Relaxed surfaces of ScSb5O14 (P-1)

Miller indices refer to the conventional cell with roughly a = 9.2 Å, b = 4.8 Å, c = 5.5 Å, alpha = 90.0°, beta = 92.7°, gamma = 74.9°. A slab's termination, or an adsorbate's site, needn't be the most stable one. Unless it was free, the lattice is the bulk crystal's, which may come from another functional.

A (111) slab with H2O added as an adsorbate (2 H, 43 O, 15 Sb and 3 Sc atoms), relaxed in r2SCAN with the first 18 atoms held:
63
Lattice="7.247 0 0 1.3229 8.9807 0 0 0 26.3192" pbc="T T F"
O 2.658 2.018 5.568
O 5.241 1.699 7.042
O 4.926 8.37 6.992
Sb 3.277 1.343 7.115
O 6.643 5.859 7.399
O 7.588 3.123 7.693
O 1.377 0.526 7.806
Sb 6.852 1.371 7.97
O 7.76 8.307 7.986
Sb 5.973 7.436 8.342
Sc 2.426 7.528 8.386
O 3.018 2.764 8.519
O 1.895 5.4 8.511
O 4.149 6.399 8.56
Sb 7.24 4.647 8.846
Sb 3.631 4.506 8.952
O 5.423 3.927 9.123
O 5.33 8.943 9.481
O 6.679 1.344 9.853
O 6.712 6.359 9.871
O 2.067 7.671 10.43
O 0.754 3.839 10.454
O 3.45 4.959 10.9
O 1.988 1.03 11
O 4.435 2.278 11.207
Sb 0.183 0.512 11.408
Sb 3.782 0.458 11.38
O 4.568 7.413 11.599
O 6.97 8.631 11.7
Sc 6.458 6.607 11.878
Sb 2.805 6.661 11.969
O 5.943 4.58 12.154
O 1.079 5.78 12.299
Sb 4.146 3.729 12.415
Sb 0.56 3.773 12.408
O 7.084 2.002 12.561
O 2.343 3.225 12.844
O 2.164 8.284 12.97
O 3.609 0.467 13.327
O 3.613 5.532 13.385
O 6.202 6.797 13.928
O 4.893 2.885 13.955
O 7.575 4.168 14.477
O 6.116 0.334 14.635
Sb 5.682 8.528 14.843
O 1.382 1.545 15.061
O 1.503 6.732 15.158
O 3.8 7.847 15.183
Sb 1.939 8.732 15.178
Sc 3.332 5.848 15.383
Sb 6.979 5.836 15.515
H 2.853 1.298 15.838
Sb 4.68 3.02 15.805
O 5.163 4.981 15.841
O 3.838 1.175 16.014
O 2.912 3.837 15.959
Sb 0.933 3.012 16.381
O 6.254 7.43 16.376
O 6.243 2.472 16.669
O 7.815 4.859 16.952
O 1.883 8.621 17.08
H 0.907 0.484 17.491
O 1.554 2.07 17.811

A (111) slab with H2O added as an adsorbate (2 H, 43 O, 15 Sb and 3 Sc atoms), relaxed in r2SCAN with the first 18 atoms held:
63
Lattice="7.247 0 0 1.3229 8.9807 0 0 0 26.3192" pbc="T T F"
O 2.658 2.018 5.568
O 5.241 1.699 7.042
O 4.926 8.37 6.992
Sb 3.277 1.343 7.115
O 6.643 5.859 7.399
O 7.588 3.123 7.693
O 1.377 0.526 7.806
Sb 6.852 1.371 7.97
O 7.76 8.307 7.986
Sb 5.973 7.436 8.342
Sc 2.426 7.528 8.386
O 3.018 2.764 8.519
O 1.895 5.4 8.511
O 4.149 6.399 8.56
Sb 7.24 4.647 8.846
Sb 3.631 4.506 8.952
O 5.423 3.927 9.123
O 5.33 8.943 9.481
O 6.634 1.374 9.842
O 6.704 6.356 9.883
O 2.06 7.67 10.405
O 0.741 3.828 10.456
O 3.452 4.91 10.904
O 1.982 1.018 10.969
Sb 0.17 0.522 11.35
O 4.449 2.269 11.285
Sb 3.778 0.452 11.393
O 4.56 7.4 11.566
O 6.982 8.623 11.694
Sb 2.824 6.58 11.877
Sc 6.435 6.606 11.93
O 5.928 4.568 12.186
O 1.077 5.796 12.282
Sb 7.792 3.775 12.408
O 7.107 1.973 12.566
Sb 4.159 3.675 12.559
O 2.319 3.201 12.832
O 2.204 8.26 12.889
O 3.575 0.436 13.336
O 3.593 5.545 13.374
O 6.171 6.873 13.973
O 4.882 2.924 14.131
O 7.584 4.23 14.432
O 6.146 0.312 14.61
Sb 2.002 8.722 14.815
Sb 5.645 8.665 14.968
O 1.378 1.475 15.095
O 1.492 6.842 15.281
O 3.746 7.874 15.277
Sc 3.298 5.785 15.384
Sb 6.89 5.889 15.549
O 2.808 3.827 15.747
O 5.119 5.002 15.868
O 3.96 1.153 16.139
Sb 4.642 2.961 16.065
Sb 0.977 3.079 16.197
O 6.235 7.484 16.441
O 6.435 2.462 16.514
O 7.822 4.899 16.901
O 1.535 2.341 17.865
O 4.185 3.264 17.938
H 2.462 2.578 18.066
H 4.908 2.944 18.493

A (111) slab with H2O added as an adsorbate (2 H, 43 O, 15 Sb and 3 Sc atoms), relaxed in r2SCAN with the first 18 atoms held:
63
Lattice="7.247 0 0 1.3229 8.9807 0 0 0 26.3192" pbc="T T F"
O 2.658 2.018 5.568
O 5.241 1.699 7.042
O 4.926 8.37 6.992
Sb 3.277 1.343 7.115
O 6.643 5.859 7.399
O 7.588 3.123 7.693
O 1.377 0.526 7.806
Sb 6.852 1.371 7.97
O 7.76 8.307 7.986
Sb 5.973 7.436 8.342
Sc 2.426 7.528 8.386
O 3.018 2.764 8.519
O 1.895 5.4 8.511
O 4.149 6.399 8.56
Sb 7.24 4.647 8.846
Sb 3.631 4.506 8.952
O 5.423 3.927 9.123
O 5.33 8.943 9.481
O 6.64 1.372 9.843
O 6.712 6.361 9.874
O 2.075 7.672 10.429
O 0.742 3.82 10.454
O 3.44 4.929 10.899
O 1.991 1.015 10.978
O 4.435 2.27 11.246
Sb 0.178 0.517 11.347
Sb 3.784 0.453 11.401
O 4.563 7.399 11.584
O 6.984 8.631 11.706
Sb 2.83 6.591 11.936
Sc 6.447 6.601 11.9
O 5.911 4.575 12.13
O 1.079 5.803 12.254
Sb 7.788 3.773 12.409
Sb 4.137 3.713 12.481
O 7.136 1.955 12.581
O 2.325 3.19 12.832
O 2.193 8.277 12.921
O 3.578 0.407 13.359
O 3.571 5.51 13.425
O 6.208 6.858 13.947
O 4.923 2.799 13.955
O 7.563 4.233 14.344
O 6.139 0.296 14.753
Sb 2.01 8.691 14.855
Sb 5.638 8.551 14.959
O 1.313 1.439 15.337
O 1.473 6.814 15.268
O 3.746 7.811 15.257
Sb 6.924 5.751 15.455
Sc 3.189 5.682 15.61
Sb 4.743 2.83 15.825
O 5.157 4.852 15.787
O 2.965 3.66 16.035
O 3.997 1.082 16.143
O 6.159 7.292 16.433
Sb 1.059 2.876 16.702
O 6.339 2.535 16.801
O 0.764 4.847 16.811
O 3.61 6.423 17.624
H 4.501 6.831 17.606
O 1.651 2.284 18.298
H 3.509 5.923 18.44

A (111) slab with H2O added as an adsorbate (2 H, 43 O, 15 Sb and 3 Sc atoms), relaxed in r2SCAN with the first 18 atoms held:
63
Lattice="7.247 0 0 1.3229 8.9807 0 0 0 26.3192" pbc="T T F"
O 2.658 2.018 5.568
O 5.241 1.699 7.042
O 4.926 8.37 6.992
Sb 3.277 1.343 7.115
O 6.643 5.859 7.399
O 7.588 3.123 7.693
O 1.377 0.526 7.806
Sb 6.852 1.371 7.97
O 7.76 8.307 7.986
Sb 5.973 7.436 8.342
Sc 2.426 7.528 8.386
O 3.018 2.764 8.519
O 1.895 5.4 8.511
O 4.149 6.399 8.56
Sb 7.24 4.647 8.846
Sb 3.631 4.506 8.952
O 5.423 3.927 9.123
O 5.33 8.943 9.481
O 6.677 1.341 9.851
O 6.708 6.354 9.882
O 0.771 3.822 10.434
O 2.064 7.665 10.431
O 3.448 4.948 10.897
O 1.987 1.016 10.999
O 4.434 2.262 11.201
Sb 3.78 0.443 11.394
Sb 0.182 0.5 11.397
O 4.566 7.398 11.585
O 6.977 8.619 11.699
Sc 6.451 6.608 11.916
Sb 2.81 6.638 11.952
O 5.95 4.572 12.137
O 1.079 5.774 12.29
Sb 4.158 3.71 12.412
Sb 0.566 3.76 12.375
O 7.084 1.994 12.541
O 2.347 3.221 12.831
O 2.191 8.268 12.968
O 3.595 0.436 13.34
O 3.622 5.518 13.372
O 4.925 2.877 13.936
O 6.145 6.805 13.975
O 7.582 4.158 14.432
O 6.127 0.272 14.587
Sb 5.654 8.595 14.934
O 1.333 1.525 14.985
O 1.509 6.693 15.13
Sb 1.961 8.702 15.088
O 3.785 7.831 15.268
Sc 3.339 5.789 15.365
Sb 6.955 5.826 15.513
Sb 4.685 2.886 15.79
O 2.913 3.778 15.904
O 5.159 4.91 15.862
O 3.954 1.139 16.113
Sb 0.978 3.013 16.186
O 6.314 7.429 16.43
O 6.346 2.487 16.603
O 7.877 4.823 16.889
O 1.82 8.717 17.036
H 8.151 8.523 17.29
O 1.594 2.289 17.845
H 1.314 1.355 17.871

A (111) slab with NH3 added as an adsorbate (3 H, 1 N, 42 O, 15 Sb and 3 Sc atoms), relaxed in r2SCAN with the first 18 atoms held:
64
Lattice="7.247 0 0 1.3229 8.9807 0 0 0 26.3192" pbc="T T F"
O 2.658 2.018 5.568
O 5.241 1.699 7.042
O 4.926 8.37 6.992
Sb 3.277 1.343 7.115
O 6.643 5.859 7.399
O 7.588 3.123 7.693
O 1.377 0.526 7.806
Sb 6.852 1.371 7.97
O 7.76 8.307 7.986
Sb 5.973 7.436 8.342
Sc 2.426 7.528 8.386
O 3.018 2.764 8.519
O 1.895 5.4 8.511
O 4.149 6.399 8.56
Sb 7.24 4.647 8.846
Sb 3.631 4.506 8.952
O 5.423 3.927 9.123
O 5.33 8.943 9.481
O 6.637 1.365 9.845
O 6.706 6.356 9.886
O 0.756 3.814 10.444
O 2.067 7.655 10.44
O 3.435 4.921 10.879
O 1.984 1.017 10.987
Sb 0.174 0.505 11.348
O 4.421 2.286 11.266
Sb 3.782 0.458 11.402
O 4.565 7.42 11.579
O 6.98 8.631 11.716
Sb 2.835 6.58 11.948
Sc 6.434 6.602 11.93
O 5.957 4.566 12.169
O 1.07 5.776 12.306
Sb 7.798 3.758 12.39
Sb 4.125 3.748 12.489
O 7.118 1.955 12.57
O 2.314 3.193 12.868
O 2.18 8.262 12.924
O 3.572 0.424 13.364
O 3.642 5.517 13.357
O 4.92 2.853 13.967
O 6.2 6.87 13.99
O 7.553 4.163 14.482
O 6.12 0.319 14.754
Sb 1.977 8.674 14.848
Sb 5.603 8.619 14.99
O 1.319 1.456 15.165
O 1.45 6.824 15.317
O 3.72 7.884 15.323
Sb 6.88 5.857 15.552
Sb 4.668 2.936 15.817
O 5.116 4.922 15.902
O 2.87 3.742 15.979
O 3.958 1.179 16.152
Sb 0.955 3.058 16.217
Sc 3.196 5.897 16.167
O 6.129 7.404 16.474
O 6.333 2.562 16.675
O 7.917 4.909 16.899
O 1.508 2.317 17.909
N 3.174 6.371 18.061
H 0.763 2.36 18.523
H 3.92 6.856 18.545
H 2.408 6.204 18.702

A (111) slab with NH3 added as an adsorbate (3 H, 1 N, 42 O, 15 Sb and 3 Sc atoms), relaxed in r2SCAN with the first 18 atoms held:
64
Lattice="7.247 0 0 1.3229 8.9807 0 0 0 26.3192" pbc="T T F"
O 2.658 2.018 5.568
O 5.241 1.699 7.042
O 4.926 8.37 6.992
Sb 3.277 1.343 7.115
O 6.643 5.859 7.399
O 7.588 3.123 7.693
O 1.377 0.526 7.806
Sb 6.852 1.371 7.97
O 7.76 8.307 7.986
Sb 5.973 7.436 8.342
Sc 2.426 7.528 8.386
O 3.018 2.764 8.519
O 1.895 5.4 8.511
O 4.149 6.399 8.56
Sb 7.24 4.647 8.846
Sb 3.631 4.506 8.952
O 5.423 3.927 9.123
O 5.33 8.943 9.481
O 6.635 1.374 9.843
O 6.703 6.356 9.885
O 2.06 7.672 10.401
O 0.74 3.83 10.458
O 3.45 4.907 10.902
O 1.982 1.018 10.97
O 4.452 2.266 11.291
Sb 3.778 0.449 11.393
Sb 0.169 0.524 11.353
O 4.56 7.401 11.566
O 6.983 8.621 11.692
Sb 2.822 6.581 11.867
Sc 6.433 6.605 11.933
O 5.926 4.566 12.187
O 1.077 5.798 12.282
Sb 7.79 3.777 12.41
O 7.104 1.975 12.569
Sb 4.159 3.669 12.566
O 2.317 3.202 12.836
O 2.206 8.258 12.886
O 3.579 0.439 13.335
O 3.597 5.545 13.361
O 6.158 6.86 13.98
O 4.868 2.953 14.161
O 7.58 4.24 14.432
O 6.145 0.296 14.583
Sb 2.004 8.725 14.815
Sb 5.646 8.663 14.967
O 1.396 1.471 15.089
O 1.492 6.842 15.291
O 3.749 7.871 15.272
Sc 3.3 5.787 15.352
Sb 6.887 5.888 15.558
O 2.798 3.85 15.763
O 5.106 5.019 15.93
O 3.962 1.144 16.143
Sb 4.641 2.958 16.102
Sb 0.98 3.077 16.199
O 6.244 7.492 16.446
O 6.45 2.425 16.453
O 7.791 4.889 16.918
O 1.534 2.35 17.867
H 2.474 2.601 18.065
N 4.199 3.134 18.079
H 4.426 4.068 18.407
H 4.827 2.501 18.568

A (111) slab with NH3 added as an adsorbate (3 H, 1 N, 42 O, 15 Sb and 3 Sc atoms), relaxed in r2SCAN with the first 18 atoms held:
64
Lattice="7.247 0 0 1.3229 8.9807 0 0 0 26.3192" pbc="T T F"
O 2.658 2.018 5.568
O 5.241 1.699 7.042
O 4.926 8.37 6.992
Sb 3.277 1.343 7.115
O 6.643 5.859 7.399
O 7.588 3.123 7.693
O 1.377 0.526 7.806
Sb 6.852 1.371 7.97
O 7.76 8.307 7.986
Sb 5.973 7.436 8.342
Sc 2.426 7.528 8.386
O 3.018 2.764 8.519
O 1.895 5.4 8.511
O 4.149 6.399 8.56
Sb 7.24 4.647 8.846
Sb 3.631 4.506 8.952
O 5.423 3.927 9.123
O 5.33 8.943 9.481
O 6.64 1.372 9.843
O 6.712 6.361 9.874
O 2.074 7.672 10.428
O 0.743 3.822 10.455
O 3.44 4.927 10.897
O 1.991 1.016 10.98
Sb 0.178 0.517 11.347
O 4.435 2.267 11.252
Sb 3.783 0.45 11.404
O 4.564 7.399 11.578
O 6.985 8.63 11.707
Sb 2.831 6.589 11.932
Sc 6.446 6.6 11.901
O 5.913 4.574 12.129
O 1.079 5.804 12.258
Sb 7.789 3.774 12.412
Sb 4.137 3.715 12.481
O 7.135 1.955 12.58
O 2.325 3.193 12.836
O 2.199 8.275 12.919
O 3.576 0.401 13.363
O 3.58 5.514 13.414
O 6.192 6.846 13.948
O 4.927 2.818 13.963
O 7.558 4.233 14.353
O 6.137 0.295 14.726
Sb 2.006 8.691 14.847
Sb 5.64 8.548 14.965
O 1.309 1.442 15.32
O 1.477 6.814 15.279
O 3.741 7.82 15.292
Sb 6.921 5.755 15.462
Sc 3.206 5.698 15.624
Sb 4.73 2.833 15.83
O 5.15 4.86 15.829
O 2.951 3.662 16.027
O 3.993 1.082 16.144
O 6.198 7.31 16.43
Sb 1.051 2.878 16.683
O 6.334 2.515 16.789
O 0.734 4.841 16.83
N 3.424 6.27 17.81
H 4.341 6.7 17.919
H 2.738 6.931 18.159
O 1.641 2.264 18.275
H 3.38 5.464 18.428

A (111) slab with NH3 added as an adsorbate (3 H, 1 N, 42 O, 15 Sb and 3 Sc atoms), relaxed in r2SCAN with the first 18 atoms held:
64
Lattice="7.247 0 0 1.3229 8.9807 0 0 0 26.3192" pbc="T T F"
O 2.658 2.018 5.568
O 5.241 1.699 7.042
O 4.926 8.37 6.992
Sb 3.277 1.343 7.115
O 6.643 5.859 7.399
O 7.588 3.123 7.693
O 1.377 0.526 7.806
Sb 6.852 1.371 7.97
O 7.76 8.307 7.986
Sb 5.973 7.436 8.342
Sc 2.426 7.528 8.386
O 3.018 2.764 8.519
O 1.895 5.4 8.511
O 4.149 6.399 8.56
Sb 7.24 4.647 8.846
Sb 3.631 4.506 8.952
O 5.423 3.927 9.123
O 5.33 8.943 9.481
O 6.683 1.337 9.853
O 6.708 6.354 9.882
O 0.772 3.823 10.434
O 2.061 7.668 10.427
O 3.447 4.948 10.893
O 1.987 1.018 11.007
O 4.435 2.257 11.196
Sb 3.779 0.44 11.395
Sb 0.182 0.501 11.408
O 4.566 7.4 11.582
O 6.974 8.62 11.705
Sb 2.804 6.648 11.948
Sc 6.45 6.609 11.916
O 5.951 4.573 12.137
O 1.078 5.775 12.292
Sb 4.16 3.708 12.401
Sb 0.568 3.762 12.374
O 7.079 2 12.543
O 2.35 3.228 12.833
O 2.185 8.266 12.974
O 3.592 0.433 13.345
O 3.631 5.522 13.353
O 4.919 2.88 13.933
O 6.144 6.808 13.976
O 7.585 4.166 14.436
O 6.125 0.274 14.609
Sb 5.649 8.597 14.939
O 1.32 1.542 14.979
O 1.512 6.689 15.154
Sb 1.953 8.718 15.151
Sc 3.349 5.781 15.321
O 3.781 7.832 15.302
Sb 6.952 5.831 15.515
Sb 4.684 2.888 15.787
O 2.912 3.788 15.899
O 5.157 4.908 15.858
O 3.948 1.144 16.118
Sb 0.981 3.03 16.189
O 6.284 7.421 16.432
O 6.345 2.485 16.597
O 7.858 4.833 16.902
N 1.802 8.795 17.178
H 8.066 8.705 17.429
H 2.282 8.002 17.592
H 1.274 1.389 17.856
O 1.592 2.323 17.852

A (111) slab (42 O, 15 Sb and 3 Sc atoms), relaxed in r2SCAN with the first 18 atoms held:
60
Lattice="7.247 0 0 1.3229 8.9807 0 0 0 26.3192" pbc="T T F"
O 2.658 2.018 5.568
O 5.241 1.699 7.042
O 4.926 8.37 6.992
Sb 3.277 1.343 7.115
O 6.643 5.859 7.399
O 7.588 3.123 7.693
O 1.377 0.526 7.806
Sb 6.852 1.371 7.97
O 7.76 8.307 7.986
Sb 5.973 7.436 8.342
Sc 2.426 7.528 8.386
O 3.018 2.764 8.519
O 1.895 5.4 8.511
O 4.149 6.399 8.56
Sb 7.24 4.647 8.846
Sb 3.631 4.506 8.952
O 5.423 3.927 9.123
O 5.33 8.943 9.481
O 6.649 1.372 9.844
O 6.713 6.36 9.874
O 2.074 7.682 10.419
O 0.746 3.824 10.456
O 3.442 4.925 10.898
O 1.994 1.015 10.988
O 4.445 2.252 11.242
Sb 3.784 0.439 11.407
Sb 0.179 0.523 11.356
O 4.565 7.39 11.573
O 6.99 8.626 11.704
Sb 2.826 6.599 11.91
Sc 6.449 6.599 11.911
O 5.91 4.572 12.116
O 1.087 5.809 12.247
Sb 7.793 3.779 12.414
Sb 4.151 3.694 12.465
O 7.132 1.966 12.579
O 2.336 3.203 12.833
O 2.211 8.272 12.922
O 3.585 0.395 13.365
O 3.579 5.518 13.402
O 6.188 6.839 13.947
O 4.928 2.848 13.978
O 7.569 4.258 14.339
O 6.155 0.291 14.698
Sb 2.023 8.692 14.867
Sb 5.662 8.553 14.975
O 1.311 1.456 15.297
O 1.505 6.8 15.263
O 3.76 7.8 15.309
Sc 3.228 5.673 15.436
Sb 6.926 5.763 15.481
O 5.14 4.893 15.836
Sb 4.724 2.848 15.852
O 2.953 3.694 16.016
O 3.99 1.095 16.128
O 6.258 7.34 16.422
Sb 1.053 2.874 16.705
O 6.336 2.517 16.778
O 0.725 4.828 16.83
O 1.671 2.193 18.25
